Relaxed structures: Hf8NiCo3

Biaxial strain was applied to Hf8NiCo3 in the (001) plane. Positive strain is tensile. The atoms and the rest of the lattice relaxed, so that the only stress is the imposed one.

Hf8NiCo3 (P4/mmm), +0.75% biaxial strain in the (001) plane, spin-polarized, relaxed in r2SCAN (VASP):
{"group": "P4/mmm", "cell": {"a": 3.191, "c": 21.09}, "sites": [["Co", "1b", 0, 0, 0.5], ["Co", "2h", 0.5, 0.5, 0.2506], ["Hf", "2g", 0, 0, 0.1735], ["Hf", "2g", 0, 0, 0.3247], ["Hf", "2h", 0.5, 0.5, 0.0754], ["Hf", "2h", 0.5, 0.5, 0.4243], ["Ni", "1a", 0, 0, 0]]}

Hf8NiCo3 (P4/mmm), +0.75% biaxial strain in the (001) plane, spin-polarized, relaxed in PBEsol (VASP):
{"group": "P4/mmm", "cell": {"a": 3.167, "c": 20.514}, "sites": [["Co", "1b", 0, 0, 0.5], ["Co", "2h", 0.5, 0.5, 0.2512], ["Hf", "2g", 0, 0, 0.176], ["Hf", "2g", 0, 0, 0.326], ["Hf", "2h", 0.5, 0.5, 0.0769], ["Hf", "2h", 0.5, 0.5, 0.425], ["Ni", "1a", 0, 0, 0]]}

Hf8NiCo3 (P4/mmm), +1.5% biaxial strain in the (001) plane, spin-polarized, relaxed in r2SCAN (VASP):
{"group": "P4/mmm", "cell": {"a": 3.215, "c": 20.876}, "sites": [["Co", "1b", 0, 0, 0.5], ["Co", "2h", 0.5, 0.5, 0.2503], ["Hf", "2g", 0, 0, 0.1735], ["Hf", "2g", 0, 0, 0.3249], ["Hf", "2h", 0.5, 0.5, 0.0755], ["Hf", "2h", 0.5, 0.5, 0.4243], ["Ni", "1a", 0, 0, 0]]}

Hf8NiCo3 (P4/mmm), +1.5% biaxial strain in the (001) plane, spin-polarized, relaxed in PBEsol (VASP):
{"group": "P4/mmm", "cell": {"a": 3.191, "c": 20.353}, "sites": [["Co", "1b", 0, 0, 0.5], ["Co", "2h", 0.5, 0.5, 0.2512], ["Hf", "2g", 0, 0, 0.1758], ["Hf", "2g", 0, 0, 0.326], ["Hf", "2h", 0.5, 0.5, 0.0768], ["Hf", "2h", 0.5, 0.5, 0.4249], ["Ni", "1a", 0, 0, 0]]}

Hf8NiCo3 (P4/mmm), +2.25% biaxial strain in the (001) plane, spin-polarized, relaxed in r2SCAN (VASP):
{"group": "P4/mmm", "cell": {"a": 3.239, "c": 20.716}, "sites": [["Co", "1b", 0, 0, 0.5], ["Co", "2h", 0.5, 0.5, 0.2501], ["Hf", "2g", 0, 0, 0.1734], ["Hf", "2g", 0, 0, 0.325], ["Hf", "2h", 0.5, 0.5, 0.0755], ["Hf", "2h", 0.5, 0.5, 0.4242], ["Ni", "1a", 0, 0, 0]]}

Hf8NiCo3 (P4/mmm), +2.25% biaxial strain in the (001) plane, spin-polarized, relaxed in PBEsol (VASP):
{"group": "P4/mmm", "cell": {"a": 3.214, "c": 20.199}, "sites": [["Co", "1b", 0, 0, 0.5], ["Co", "2h", 0.5, 0.5, 0.2511], ["Hf", "2g", 0, 0, 0.1756], ["Hf", "2g", 0, 0, 0.326], ["Hf", "2h", 0.5, 0.5, 0.0769], ["Hf", "2h", 0.5, 0.5, 0.4248], ["Ni", "1a", 0, 0, 0]]}

Hf8NiCo3 (P4/mmm), +2.25% biaxial strain in the (001) plane, other dimensions held, spin-polarized, relaxed in r2SCAN (VASP):
{"group": "P4/mmm", "cell": {"a": 3.239, "c": 21.291}, "sites": [["Co", "1b", 0, 0, 0.5], ["Co", "2h", 0.5, 0.5, 0.2506], ["Hf", "2g", 0, 0, 0.1733], ["Hf", "2g", 0, 0, 0.3245], ["Hf", "2h", 0.5, 0.5, 0.0752], ["Hf", "2h", 0.5, 0.5, 0.4244], ["Ni", "1a", 0, 0, 0]]}

Hf8NiCo3 (P4/mmm), +2.25% biaxial strain in the (001) plane, other dimensions held, spin-polarized, relaxed in PBEsol (VASP):
{"group": "P4/mmm", "cell": {"a": 3.214, "c": 20.686}, "sites": [["Co", "1b", 0, 0, 0.5], ["Co", "2h", 0.5, 0.5, 0.2513], ["Hf", "2g", 0, 0, 0.1759], ["Hf", "2g", 0, 0, 0.3259], ["Hf", "2h", 0.5, 0.5, 0.0768], ["Hf", "2h", 0.5, 0.5, 0.425], ["Ni", "1a", 0, 0, 0]]}
